Relaxed structures from a DFT study of an O vacancy holding one H in amorphous Sn-Zn oxide (Sn:Zn = 1:2)

They can include metastable forms and reference structures, such as a clean host or a free molecule. Learned potentials proposed many of the starting structures, and made any amorphous part.

A periodic cell (HO87Sn22Zn44, net moment 1 μB), relaxed in HSE06:
154
Lattice="12.3162 0 0 0 12.3162 0 0 0 12.3162" pbc="T T T"
O 4.599 7.716 0.11
O 1.896 1.607 0.228
O 4.86 0.932 0.481
O 10.731 2.393 0.472
Zn 3.741 2.661 0.471
Zn 1.14 7.485 0.581
Zn 6.737 1.683 0.75
O 0.178 4.684 0.662
O 2.596 6.092 0.839
O 2.088 9.125 0.828
O 5 10.309 0.782
O 5.59 3.441 0.873
Sn 11.012 6.104 0.915
O 11.423 9.843 0.917
Zn 10.749 0.486 0.952
O 9.521 7.532 0.996
O 8.141 3.059 1.445
Sn 0.866 10.669 1.424
Sn 9.525 9.516 1.546
O 7.479 9.499 1.817
Sn 4.254 6.744 1.862
O 2.639 11.607 1.855
O 9.411 11.665 1.968
Sn 4.726 11.86 1.993
O 0.079 0.253 2.102
O 2.458 3.13 2.083
Zn 9.965 3.143 2.097
Zn 1.401 4.881 2.149
O 0.05 7.131 2.181
Sn 1.993 1.163 2.28
O 6.042 6.011 2.329
O 6.693 0.396 2.414
Sn 6.73 4.142 2.359
O 10.281 5.049 2.449
O 3.953 1.071 3.102
O 4.537 8.295 3.132
O 3.358 5.641 3.321
O 10.264 9.069 3.417
O 0.946 9.935 3.366
Zn 3.609 3.695 3.478
Sn 6.418 9.195 3.474
Sn 8.38 12.19 3.587
O 10.922 2.72 3.689
O 5.481 3.386 3.782
O 5.22 10.798 3.753
Zn 5.794 1.475 3.95
O 7.888 4.611 3.91
Sn 12.086 8.224 3.918
Zn 11.761 1.051 4.048
Zn 2.933 9.052 3.961
O 0.727 4.667 4.076
O 1.479 0.945 4.225
O 7.489 7.721 4.163
Sn 11.067 4.683 4.265
Zn 6.708 6.041 4.444
O 7.849 10.449 4.472
Zn 9.342 7.696 4.605
O 10.124 0.084 4.665
Zn 2.092 5.89 4.739
O 10.979 6.656 4.705
O 1.637 7.778 4.733
O 7.669 1.35 4.795
Zn 1.435 11.286 4.845
Zn 3.107 1.388 5.271
Zn 8.157 3.295 5.314
O 3.079 3.328 5.395
O 3.044 10.364 5.426
Zn 10.927 10.73 5.488
O 4.892 0.654 5.622
O 9.891 4.19 5.813
O 11.736 9.045 5.788
Zn 4.813 4.027 5.863
O 5.914 9.146 5.939
Sn 4.889 10.959 5.88
O 0.091 11.953 6.04
O 5.772 5.811 6.098
Zn 9.581 0.666 6.531
O 6.512 3.274 6.529
Zn 1.417 3.768 6.488
Sn 7.895 9.844 6.487
O 9.003 8.176 6.556
Zn 6.451 1.314 6.696
O 1.827 5.746 6.69
Zn 1.468 7.82 6.693
O 6.738 11.52 6.78
H 2.708 0.674 6.888
Zn 5.317 7.517 6.908
O 9.514 10.985 6.851
O 12.007 2.896 7.035
O 8.749 2.172 7.41
Sn 0.419 0.957 7.515
O 3.457 7.626 7.575
Zn 10.914 8.429 7.625
Sn 10.115 3.742 7.775
O 8.506 5.06 7.935
O 4.536 4.399 7.996
Sn 6.528 4.763 7.959
O 4.501 10.824 8.014
Zn 8.401 7.01 8.052
O 0.462 8.272 8.248
O 10.933 0.678 8.272
Zn 3.256 12.301 8.311
O 2.176 3.66 8.351
Sn 2.988 5.681 8.363
O 7.584 9.625 8.54
O 6.448 6.788 8.567
O 6.112 0.995 8.665
Zn 10.042 11.327 8.726
Zn 3.591 9.1 8.831
O 11.297 4.869 8.915
Sn 6.525 11.297 8.876
O 1.34 11.889 8.998
O 9.82 7.59 9.214
Zn 3.724 2.981 9.325
Zn 0.718 10.032 9.282
O 8.397 12.225 9.28
Sn 7.829 1.91 9.372
Zn 0.588 3.925 9.395
O 6.675 3.563 9.589
O 11.081 10.009 9.563
O 9.605 2.862 9.773
O 3.466 1.151 9.861
O 1.594 5.686 9.88
O 4.095 6.263 9.997
Zn 0.81 7.445 10.023
Zn 10.931 1.434 10.155
Zn 10.575 6.094 10.226
O 2.155 8.947 10.245
Zn 8.865 8.984 10.198
O 4.895 9.087 10.248
O 0.446 2.122 10.408
Sn 5.713 7.255 10.572
Sn 1.77 0.425 10.886
O 6.434 11.372 10.878
Zn 4.811 0.113 11.071
O 3.832 3.721 11.148
O 3.24 11.315 11.141
O 7.352 8.217 11.216
Zn 5.786 4.08 11.304
Zn 8.449 12.026 11.348
O 10.376 0.092 11.389
O 7.803 1.661 11.418
Zn 2.924 5.446 11.369
Zn 11.121 10.584 11.415
O 6.605 5.76 11.562
O 11.966 7.091 11.59
Zn 9.227 3.282 11.787
O 9.689 5.278 11.814
Sn 3.568 9.463 11.809
O 0.628 11.409 11.831
O 8.978 10.134 11.88
Zn 8.169 6.649 12.237
Zn 0.248 2.903 12.292
Zn 6.759 9.799 12.263

A periodic cell (HO87Sn22Zn44, charge -1), relaxed in r2SCAN:
154
Lattice="12.3162 0 0 0 12.3162 0 0 0 12.3162" pbc="T T T"
O 4.608 7.68 0.103
O 1.894 1.58 0.27
O 4.917 0.926 0.395
O 10.746 2.377 0.494
Zn 3.74 2.62 0.461
O 0.178 4.678 0.635
Zn 1.111 7.485 0.571
Zn 6.755 1.675 0.704
O 5.022 10.252 0.79
Zn 10.773 0.469 0.947
O 5.577 3.438 0.872
O 2.562 6.089 0.864
Sn 10.991 6.069 0.924
O 2.096 9.093 0.851
O 11.438 9.804 0.912
O 9.497 7.509 1.052
Sn 0.877 10.657 1.437
O 8.133 2.988 1.49
Sn 9.534 9.525 1.554
O 7.482 9.498 1.788
Sn 4.247 6.712 1.872
O 2.64 11.585 1.907
O 9.408 11.657 1.93
Sn 4.73 11.861 1.923
Zn 9.952 3.055 2.137
O 2.413 3.165 2.084
O 0.079 0.229 2.172
Zn 1.37 4.893 2.159
O 0.037 7.105 2.183
O 6.68 0.372 2.345
Sn 2.012 1.176 2.344
O 6.067 6.014 2.316
Sn 6.715 4.114 2.378
O 10.264 4.98 2.446
O 4.024 1.16 2.902
O 4.515 8.282 3.131
O 3.381 5.622 3.357
Sn 6.389 9.191 3.441
O 0.962 9.89 3.368
Zn 3.554 3.648 3.507
O 10.281 9.134 3.485
Sn 8.296 12.211 3.537
O 10.976 2.663 3.701
O 5.174 10.797 3.728
O 5.436 3.425 3.827
Zn 5.681 1.485 3.94
O 7.878 4.595 3.929
Sn 12.101 8.184 3.942
Zn 2.91 9.053 3.93
Zn 11.753 0.962 4.112
O 0.72 4.695 4.077
O 7.485 7.713 4.126
O 1.621 0.962 4.31
Sn 11.055 4.641 4.276
Zn 6.708 6.037 4.446
O 7.811 10.438 4.434
O 9.975 0.097 4.625
Zn 9.32 7.662 4.594
O 10.945 6.637 4.686
O 1.659 7.746 4.733
O 7.526 1.367 4.766
Zn 2.129 5.854 4.781
Zn 1.444 11.297 4.799
Zn 8.11 3.251 5.33
Zn 10.805 10.629 5.298
O 3.03 3.41 5.435
O 2.984 10.321 5.459
O 4.771 0.634 5.556
O 12.216 11.971 5.731
Zn 2.947 1.48 5.758
O 9.819 4.208 5.794
O 11.755 9.02 5.824
Zn 4.798 4.056 5.852
O 5.881 9.127 5.92
Sn 4.843 10.947 5.854
O 5.777 5.818 6.102
Zn 9.591 0.635 6.511
Zn 1.344 3.821 6.539
O 8.975 8.146 6.528
Sn 7.87 9.827 6.453
O 6.471 3.253 6.551
Zn 6.334 1.295 6.671
O 1.778 5.785 6.719
Zn 1.47 7.867 6.684
O 9.522 10.935 6.809
O 6.709 11.521 6.75
Zn 5.301 7.517 6.915
O 11.944 2.956 7.017
Sn 0.48 0.963 7.271
H 3.567 1.449 7.427
O 8.755 2.153 7.374
O 3.454 7.65 7.584
Zn 10.94 8.474 7.642
Sn 10.13 3.752 7.761
O 4.512 4.414 8.012
Sn 6.515 4.755 7.975
O 8.503 5.059 7.969
Zn 8.403 7.009 8.036
O 4.465 10.851 8.014
O 11.025 0.641 8.172
Zn 3.32 0.126 8.335
O 0.495 8.29 8.266
O 2.132 3.7 8.391
Sn 2.956 5.704 8.394
O 7.569 9.59 8.521
O 6.446 6.795 8.566
O 6.118 0.974 8.673
Zn 10.093 11.312 8.667
Zn 3.592 9.151 8.819
O 11.296 4.909 8.93
Sn 6.531 11.276 8.863
O 1.466 11.875 8.987
O 9.828 7.617 9.192
Zn 0.787 10.065 9.247
O 8.44 12.195 9.243
Sn 7.857 1.895 9.336
Zn 3.703 2.97 9.299
Zn 0.56 3.946 9.467
O 11.142 10.019 9.528
O 6.679 3.54 9.601
O 9.661 2.828 9.737
O 1.563 5.709 9.937
O 3.499 1.19 10.001
O 4.076 6.27 10.023
Zn 0.79 7.474 10.048
Zn 10.999 1.381 10.056
Zn 10.568 6.121 10.23
Zn 8.86 8.985 10.183
O 4.919 9.097 10.232
O 2.174 8.935 10.259
O 0.462 2.126 10.426
Sn 5.72 7.248 10.565
Sn 1.793 0.408 10.9
O 6.49 11.358 10.884
Zn 4.85 0.091 11.013
O 3.817 3.727 11.153
O 7.37 8.208 11.224
O 3.272 11.303 11.21
Zn 5.77 4.065 11.303
Zn 8.499 12.023 11.328
O 10.427 0.093 11.358
O 7.869 1.663 11.4
Zn 2.91 5.437 11.4
Zn 11.141 10.558 11.395
O 6.623 5.736 11.542
O 11.92 7.118 11.596
Zn 9.283 3.246 11.757
O 9.673 5.259 11.804
Sn 3.576 9.428 11.812
O 9.024 10.123 11.846
O 0.631 11.39 11.841
Zn 6.774 9.804 12.242
Zn 0.27 2.877 12.313
Zn 8.153 6.636 12.268

A periodic cell (HO87Sn22Zn44, charge -1), relaxed in HSE06:
154
Lattice="12.3162 0 0 0 12.3162 0 0 0 12.3162" pbc="T T T"
Zn 0.262 2.869 0.009
O 4.595 7.678 0.119
O 1.904 1.567 0.274
O 4.928 0.906 0.408
O 10.738 2.372 0.507
Zn 3.753 2.604 0.461
Zn 1.117 7.474 0.593
Zn 6.762 1.671 0.712
O 0.164 4.677 0.651
O 2.084 9.1 0.838
O 5.021 10.258 0.783
O 5.588 3.423 0.872
O 2.571 6.084 0.864
Sn 10.994 6.08 0.925
O 11.425 9.841 0.915
Zn 10.769 0.459 0.95
O 9.513 7.523 1.03
Sn 0.876 10.659 1.432
O 8.117 2.98 1.522
Sn 9.53 9.529 1.544
O 7.485 9.492 1.787
Sn 4.24 6.711 1.878
O 2.64 11.572 1.907
O 9.393 11.653 1.941
Sn 4.731 11.848 1.926
O 2.415 3.14 2.093
Zn 9.947 3.084 2.134
O 0.093 0.23 2.165
Zn 1.373 4.87 2.158
O 0.02 7.123 2.187
Sn 2.024 1.157 2.337
O 6.035 5.983 2.318
O 6.678 0.352 2.361
Sn 6.698 4.098 2.386
O 10.263 5.004 2.446
O 4.023 1.133 2.898
O 4.515 8.279 3.125
O 3.363 5.629 3.351
Sn 6.389 9.195 3.426
O 0.949 9.888 3.358
Zn 3.546 3.656 3.515
O 10.271 9.123 3.455
Sn 8.29 12.2 3.544
O 10.975 2.686 3.7
O 5.175 10.78 3.727
O 5.428 3.407 3.821
Zn 5.684 1.469 3.935
O 7.857 4.594 3.924
Sn 12.082 8.195 3.943
Zn 2.906 9.051 3.941
Zn 11.751 0.979 4.098
O 0.704 4.703 4.078
O 7.464 7.72 4.112
O 1.628 0.956 4.292
Sn 11.048 4.657 4.267
Zn 6.695 6.041 4.436
O 7.8 10.438 4.437
O 9.967 0.107 4.614
Zn 9.31 7.688 4.587
O 10.937 6.645 4.675
O 1.634 7.762 4.745
O 7.532 1.359 4.765
Zn 2.102 5.87 4.771
Zn 1.438 11.299 4.785
Zn 8.11 3.26 5.327
Zn 10.801 10.656 5.31
O 3.037 3.406 5.44
O 2.993 10.335 5.456
O 4.775 0.614 5.554
Zn 2.96 1.474 5.73
O 12.215 11.993 5.719
O 9.838 4.206 5.789
O 11.71 9.027 5.806
Zn 4.802 4.057 5.864
O 5.881 9.135 5.942
Sn 4.849 10.939 5.86
O 5.786 5.817 6.109
Zn 9.584 0.646 6.502
O 8.941 8.156 6.517
Sn 7.86 9.835 6.454
O 6.478 3.26 6.556
Zn 1.36 3.821 6.551
Zn 6.327 1.301 6.663
O 1.814 5.781 6.726
Zn 1.502 7.843 6.705
O 6.706 11.52 6.745
O 9.502 10.947 6.803
Zn 5.314 7.511 6.93
O 11.949 2.969 7.048
Sn 0.48 0.974 7.265
H 3.578 1.43 7.425
O 8.77 2.168 7.381
O 3.467 7.639 7.607
Zn 10.947 8.474 7.641
Sn 10.132 3.758 7.753
O 8.503 5.053 7.945
O 4.526 4.419 8.018
Sn 6.521 4.755 7.974
Zn 8.41 7.001 8.025
O 4.484 10.852 8.018
O 11.038 0.641 8.163
Zn 3.311 0.109 8.349
O 0.501 8.301 8.259
O 2.15 3.704 8.397
Sn 2.977 5.694 8.402
O 7.571 9.62 8.516
O 6.453 6.781 8.581
O 6.144 0.99 8.659
Zn 10.095 11.323 8.652
Zn 3.607 9.148 8.838
Sn 6.546 11.304 8.845
O 11.284 4.903 8.93
O 1.464 11.879 9.008
O 9.826 7.618 9.184
O 8.445 12.216 9.236
Sn 7.867 1.908 9.333
Zn 3.701 2.955 9.31
Zn 0.781 10.07 9.264
Zn 0.56 3.942 9.444
O 11.134 10.027 9.527
O 6.7 3.55 9.594
O 9.664 2.826 9.733
O 1.581 5.711 9.921
O 3.498 1.173 10.015
Zn 11.011 1.382 10.046
O 4.089 6.26 10.025
Zn 0.809 7.473 10.04
Zn 10.573 6.125 10.233
Zn 8.841 8.988 10.17
O 2.177 8.937 10.264
O 4.912 9.075 10.262
O 0.469 2.128 10.44
Sn 5.717 7.239 10.578
Sn 1.796 0.404 10.908
O 6.484 11.355 10.851
Zn 4.841 0.063 11.034
O 3.826 3.72 11.157
O 7.366 8.198 11.216
O 3.259 11.288 11.22
Zn 5.777 4.065 11.303
Zn 8.501 12.03 11.308
O 10.425 0.102 11.356
O 7.865 1.67 11.391
Zn 2.917 5.429 11.396
Zn 11.134 10.572 11.393
O 6.613 5.742 11.558
O 11.937 7.101 11.597
Zn 9.299 3.239 11.745
O 9.681 5.264 11.813
Sn 3.572 9.422 11.821
O 9.009 10.128 11.845
O 0.631 11.402 11.849
Zn 6.776 9.801 12.231
Zn 8.163 6.636 12.259

A periodic cell (HO87Sn22Zn44, charge +1), relaxed in r2SCAN:
154
Lattice="12.3162 0 0 0 12.3162 0 0 0 12.3162" pbc="T T T"
O 4.664 7.726 0.101
O 1.883 1.644 0.243
O 4.844 0.957 0.447
O 10.734 2.397 0.454
Zn 3.738 2.681 0.512
Zn 1.133 7.51 0.544
Zn 6.743 1.667 0.748
O 0.192 4.675 0.726
O 4.983 10.328 0.741
O 2.606 6.128 0.765
O 2.109 9.125 0.822
Zn 10.736 0.495 0.943
O 5.586 3.434 0.939
Sn 11.015 6.084 0.919
O 11.435 9.809 0.906
O 9.535 7.538 1.039
Sn 0.867 10.668 1.412
O 8.129 2.985 1.512
Sn 9.52 9.547 1.562
Sn 4.263 6.732 1.838
O 7.457 9.505 1.816
O 2.632 11.628 1.816
O 9.392 11.68 1.946
Sn 4.718 11.873 1.971
O 0.056 0.232 2.104
Zn 9.96 3.073 2.099
O 2.426 3.156 2.109
Zn 1.476 4.961 2.139
O 0.09 7.085 2.191
Sn 1.977 1.179 2.303
O 6.657 0.382 2.362
Sn 6.732 4.098 2.438
O 10.212 5.015 2.417
O 6.03 5.981 2.392
O 3.969 1.097 3.059
O 4.509 8.283 3.131
O 3.231 5.606 3.244
O 0.972 9.9 3.345
Zn 3.55 3.64 3.541
Sn 6.386 9.195 3.491
O 10.287 9.157 3.48
Sn 8.289 12.217 3.556
O 10.96 2.697 3.672
O 5.173 10.822 3.771
O 5.42 3.417 3.876
Sn 12.095 8.199 3.919
Zn 2.91 9.06 3.928
Zn 5.629 1.469 4.033
O 7.9 4.562 3.992
Zn 11.716 0.979 4.061
O 7.491 7.708 4.137
O 1.469 0.951 4.235
Sn 10.973 4.676 4.24
O 0.672 4.656 4.271
Zn 6.739 6.032 4.475
O 7.831 10.442 4.45
O 9.999 0.119 4.637
Zn 9.321 7.713 4.6
O 10.926 6.656 4.671
O 1.648 7.763 4.741
O 7.463 1.327 4.801
Zn 2.164 5.917 4.783
Zn 1.39 11.261 4.805
Zn 10.818 10.644 5.339
Zn 8.119 3.204 5.384
O 3.002 3.36 5.475
O 2.957 10.324 5.452
Zn 2.804 1.422 5.615
O 4.595 0.662 5.818
Zn 4.806 4.005 5.85
O 9.878 4.121 5.823
O 11.772 9.025 5.812
O 12.25 11.956 5.845
O 5.89 9.136 5.894
Sn 4.804 10.946 5.892
Zn 1.076 3.904 6.092
O 5.768 5.789 6.106
Zn 9.66 0.648 6.539
O 8.994 8.173 6.543
Sn 7.877 9.855 6.466
O 6.472 3.224 6.586
Zn 6.329 1.271 6.723
O 1.782 5.702 6.716
Zn 1.402 7.878 6.671
O 9.527 10.962 6.826
O 6.679 11.531 6.763
Zn 5.342 7.524 6.876
O 12.096 2.933 7.182
Sn 0.59 0.884 7.339
O 8.761 2.142 7.384
O 3.458 7.603 7.492
Zn 10.909 8.453 7.634
H 2.388 2.926 7.718
Sn 10.122 3.733 7.79
O 4.523 4.39 8.003
Sn 6.526 4.767 7.962
O 8.505 5.056 7.967
Zn 8.402 7.021 8.044
O 4.503 10.71 8.008
O 11.082 0.662 8.182
Sn 3.012 5.705 8.322
O 0.46 8.243 8.274
O 2.283 3.492 8.494
O 7.585 9.592 8.521
O 6.448 6.799 8.553
O 6.076 0.957 8.72
Zn 10.108 11.344 8.68
Zn 3.596 8.961 8.835
Zn 3.303 11.925 8.767
O 11.292 4.912 8.906
Sn 6.549 11.259 8.893
O 1.338 11.859 8.989
O 9.825 7.597 9.203
Zn 0.532 3.853 9.281
Zn 0.724 9.992 9.346
O 8.438 12.214 9.254
Sn 7.825 1.895 9.355
Zn 4.052 2.971 9.422
O 6.584 3.517 9.594
O 11.078 10 9.558
O 9.625 2.842 9.745
O 1.606 5.578 9.808
O 3.469 1.193 9.877
O 4.081 6.318 9.975
Zn 0.8 7.347 9.997
Zn 10.959 1.393 10.069
Zn 10.548 6.1 10.222
O 2.162 8.869 10.248
Zn 8.912 8.995 10.207
O 4.927 9.097 10.219
O 0.432 2.138 10.406
Sn 5.748 7.257 10.568
Sn 1.736 0.493 10.895
O 3.265 11.294 10.949
O 6.48 11.375 10.906
Zn 4.85 0.123 11.075
O 3.9 3.749 11.198
O 7.388 8.232 11.217
Zn 2.932 5.436 11.326
O 10.407 0.101 11.362
O 7.829 1.687 11.417
Zn 5.858 4.075 11.404
Zn 11.121 10.579 11.414
Zn 8.476 12.036 11.351
O 6.662 5.758 11.554
O 11.976 7.067 11.577
Zn 9.254 3.272 11.764
O 9.689 5.267 11.807
Sn 3.579 9.454 11.78
O 0.661 11.382 11.795
O 9.006 10.146 11.878
Zn 0.246 2.932 12.292
Zn 8.19 6.674 12.266
Zn 6.765 9.803 12.268

A periodic cell (HO87Sn22Zn44, charge +1), relaxed in HSE06:
154
Lattice="12.3162 0 0 0 12.3162 0 0 0 12.3162" pbc="T T T"
O 4.657 7.734 0.114
O 1.893 1.628 0.247
O 4.856 0.94 0.463
O 10.727 2.394 0.476
Zn 3.756 2.665 0.511
Zn 1.13 7.514 0.556
O 0.183 4.673 0.73
O 4.98 10.341 0.729
Zn 6.753 1.665 0.76
O 2.619 6.141 0.751
O 2.098 9.138 0.805
O 5.601 3.423 0.933
Sn 11.019 6.09 0.923
O 11.425 9.843 0.911
Zn 10.732 0.487 0.952
O 9.551 7.548 1.016
Sn 0.865 10.673 1.409
O 8.112 2.974 1.556
Sn 9.517 9.548 1.552
Sn 4.259 6.739 1.837
O 7.459 9.495 1.817
O 2.633 11.616 1.822
O 9.379 11.675 1.961
Sn 4.72 11.861 1.977
O 0.072 0.235 2.1
O 2.438 3.133 2.109
Zn 9.951 3.103 2.105
Zn 1.513 4.945 2.087
O 0.075 7.103 2.189
Sn 1.99 1.163 2.297
O 6.655 0.364 2.384
Sn 6.714 4.088 2.445
O 10.228 5.035 2.429
O 5.994 5.954 2.394
O 3.967 1.072 3.058
O 4.511 8.28 3.126
O 3.205 5.612 3.222
O 0.958 9.898 3.335
O 10.274 9.137 3.448
Zn 3.54 3.652 3.55
Sn 6.389 9.199 3.482
Sn 8.289 12.208 3.568
O 10.948 2.714 3.681
O 5.175 10.805 3.77
O 5.412 3.402 3.868
Sn 12.076 8.209 3.914
Zn 2.908 9.056 3.94
Zn 5.638 1.457 4.02
O 7.875 4.569 3.987
Zn 11.717 1 4.054
O 7.469 7.713 4.134
O 1.479 0.948 4.22
Sn 10.977 4.683 4.247
O 0.657 4.639 4.318
Zn 6.717 6.036 4.469
O 7.822 10.443 4.456
O 9.996 0.126 4.632
Zn 9.312 7.726 4.592
O 10.923 6.66 4.66
O 1.623 7.773 4.742
O 7.474 1.323 4.801
Zn 2.113 5.922 4.755
Zn 1.392 11.262 4.788
Zn 8.118 3.221 5.381
O 2.972 10.337 5.447
Zn 10.818 10.668 5.356
O 3.014 3.361 5.476
Zn 2.829 1.425 5.578
O 4.607 0.645 5.811
O 9.888 4.131 5.825
O 11.734 9.029 5.791
O 12.259 11.971 5.836
Zn 4.812 4.003 5.861
O 5.892 9.146 5.913
Sn 4.812 10.941 5.897
Zn 1.094 3.909 6.133
O 5.768 5.788 6.119
Zn 9.656 0.656 6.537
O 8.967 8.18 6.535
Sn 7.869 9.859 6.468
O 6.475 3.234 6.593
Zn 6.337 1.276 6.709
O 1.819 5.711 6.722
Zn 1.424 7.847 6.682
O 9.509 10.97 6.823
O 6.677 11.528 6.759
Zn 5.357 7.524 6.891
O 12.085 2.935 7.205
Sn 0.586 0.882 7.337
O 8.773 2.155 7.392
O 3.474 7.609 7.51
Zn 10.91 8.437 7.618
H 2.352 2.832 7.75
Sn 10.12 3.739 7.786
O 8.5 5.049 7.948
O 4.527 4.395 8.027
Sn 6.528 4.766 7.968
Zn 8.406 7.01 8.037
O 4.513 10.729 8.014
O 11.091 0.65 8.175
Sn 3.04 5.72 8.319
O 0.46 8.249 8.263
O 2.275 3.468 8.469
O 7.585 9.622 8.517
O 6.453 6.786 8.568
O 6.105 0.973 8.703
Zn 10.105 11.341 8.669
Zn 3.606 8.974 8.85
Zn 3.295 11.936 8.763
O 11.281 4.903 8.91
Sn 6.563 11.29 8.876
O 1.337 11.863 8.997
O 9.822 7.596 9.196
Zn 0.531 3.845 9.263
Zn 0.716 9.994 9.348
O 8.443 12.233 9.25
Sn 7.835 1.907 9.354
Zn 4.005 2.975 9.435
O 6.622 3.533 9.594
O 11.072 10.006 9.568
O 9.633 2.836 9.739
O 1.632 5.573 9.777
O 3.465 1.182 9.897
O 4.091 6.329 9.974
Zn 0.817 7.341 9.985
Zn 10.969 1.386 10.056
Zn 10.553 6.102 10.227
O 2.162 8.869 10.248
Zn 8.902 8.998 10.196
O 4.921 9.085 10.244
O 0.439 2.128 10.419
Sn 5.747 7.258 10.579
Sn 1.737 0.487 10.9
O 6.477 11.376 10.877
O 3.252 11.282 10.956
Zn 4.84 0.09 11.101
O 3.907 3.751 11.205
O 7.387 8.225 11.209
Zn 2.945 5.439 11.313
Zn 8.478 12.042 11.335
O 10.404 0.112 11.366
O 7.829 1.696 11.412
Zn 5.867 4.076 11.398
Zn 11.116 10.596 11.417
O 6.644 5.771 11.572
O 11.991 7.045 11.572
Zn 9.277 3.261 11.75
O 9.696 5.268 11.819
Sn 3.574 9.452 11.783
O 0.662 11.395 11.804
O 8.992 10.15 11.882
Zn 0.238 2.915 12.306
Zn 8.197 6.672 12.258
Zn 6.768 9.8 12.26

A periodic cell (HO87Sn22Zn44, charge +1), relaxed in r2SCAN:
154
Lattice="12.3162 0 0 0 12.3162 0 0 0 12.3162" pbc="T T T"
O 4.628 7.753 0.142
Zn 6.679 9.776 0.065
O 1.877 1.644 0.225
O 10.716 2.387 0.39
Zn 3.712 2.673 0.495
O 4.82 0.96 0.617
Zn 1.125 7.529 0.568
Zn 6.711 1.702 0.8
O 0.179 4.644 0.823
O 2.577 6.116 0.811
O 11.485 9.739 0.822
Zn 10.743 0.48 0.906
O 5.585 3.487 0.879
Sn 11.017 6.086 0.943
O 9.522 7.505 0.943
O 2.132 9.126 0.914
O 4.946 10.324 0.877
O 8.177 3.125 1.415
Sn 0.868 10.673 1.386
Sn 9.572 9.477 1.5
Sn 4.213 6.785 1.885
O 7.503 9.496 1.86
O 9.474 11.606 1.911
O 2.641 11.719 1.949
O 0.046 0.186 1.96
Zn 10.042 3.173 2.042
O 2.484 3.097 2.138
Sn 4.716 11.868 2.12
Sn 1.779 1.206 2.246
O 0.079 7.115 2.205
Sn 6.795 4.253 2.32
Zn 1.416 4.958 2.28
O 6.8 0.397 2.397
O 6.021 6.084 2.401
O 10.215 5.094 2.485
O 4.533 8.328 3.174
O 3.226 5.684 3.326
O 0.948 9.948 3.344
O 4.198 1.009 3.438
Zn 3.695 3.76 3.434
O 10.25 9.018 3.391
Sn 6.442 9.199 3.543
Sn 8.487 12.152 3.544
O 10.937 2.794 3.641
O 5.558 3.469 3.738
Zn 6.007 1.602 3.85
Sn 12.073 8.248 3.928
Zn 2.886 9.052 3.907
O 5.293 10.847 3.891
O 7.916 4.644 3.973
O 1.422 0.939 4.211
O 0.701 4.708 4.206
Sn 11.007 4.715 4.326
O 7.473 7.702 4.283
Zn 6.676 6.02 4.525
O 7.943 10.44 4.499
O 10.183 0.153 4.711
Zn 11.774 1.44 4.665
Zn 9.329 7.736 4.667
O 7.709 1.317 4.816
O 10.949 6.689 4.793
O 1.606 7.847 4.824
Zn 1.379 11.304 4.795
Zn 2.049 5.995 4.89
Zn 3.147 1.331 5.068
O 3.132 3.24 5.266
Zn 8.038 3.305 5.362
O 2.993 10.339 5.376
Zn 11.015 10.911 5.675
O 11.814 9.2 5.789
O 9.862 4.031 5.902
Zn 4.676 4.065 5.906
O 5.962 9.159 5.989
Sn 4.803 10.897 5.993
Zn 1.425 3.639 6.187
O 5.699 5.762 6.178
O 12.21 2.476 6.3
O 0.299 11.947 6.269
Zn 9.129 0.717 6.356
O 4.179 0.523 6.484
Sn 7.92 9.929 6.525
O 6.333 3.187 6.566
O 1.953 5.425 6.725
O 9.069 8.254 6.653
Zn 1.295 8.617 6.657
O 6.657 11.622 6.769
Zn 6.026 1.313 6.922
Zn 5.39 7.562 6.945
O 9.483 11.156 6.907
O 8.562 2.14 7.506
O 3.534 7.695 7.504
Sn 0.494 1.087 7.636
Zn 10.843 8.45 7.832
H 2.002 9.846 7.757
Sn 9.848 3.712 7.895
O 8.35 5.083 7.922
Sn 6.368 4.731 8.02
O 1.83 2.638 8.108
O 4.302 4.344 8.079
Zn 8.331 7.044 8.082
O 4.549 10.741 8.12
O 0.331 7.934 8.233
Sn 3.012 5.934 8.305
Zn 3.475 0.069 8.389
O 11.008 1.008 8.423
O 6.378 6.774 8.605
O 7.565 9.58 8.554
Zn 10.145 11.584 8.744
O 11.287 4.698 8.835
Zn 3.441 9.172 8.813
O 5.985 0.889 8.857
O 1.482 12.097 8.911
Sn 6.469 11.194 8.99
Zn 0.848 10.006 9.076
Zn 0.64 3.795 9.246
Zn 3.511 2.982 9.32
O 9.735 7.524 9.336
O 11.217 10.111 9.339
O 8.364 12.182 9.322
Sn 7.717 1.832 9.473
O 6.545 3.503 9.609
O 1.623 5.436 9.728
O 9.441 2.909 9.856
O 3.539 1.188 9.989
O 4.013 6.33 10.041
Zn 0.787 7.321 9.993
Zn 10.615 6 10.202
O 4.841 9.104 10.223
Zn 10.886 1.58 10.341
O 2.078 8.838 10.324
Zn 8.8 8.954 10.252
O 0.437 2.187 10.468
Sn 5.667 7.284 10.607
Sn 1.789 0.453 10.881
O 6.452 11.319 11.011
O 3.748 3.717 11.149
O 3.261 11.308 11.123
Zn 4.84 0.113 11.204
O 10.386 0.043 11.346
Zn 5.699 4.088 11.312
O 7.295 8.246 11.287
Zn 11.181 10.53 11.296
Zn 2.857 5.426 11.365
Zn 8.455 11.961 11.405
O 7.765 1.59 11.5
O 6.603 5.742 11.523
O 12.019 6.957 11.572
O 0.666 11.361 11.74
Zn 9.122 3.323 11.844
O 9.709 5.255 11.801
Sn 3.542 9.457 11.811
O 9.075 10.089 11.837
Zn 8.182 6.63 12.175
Zn 0.266 2.976 12.283
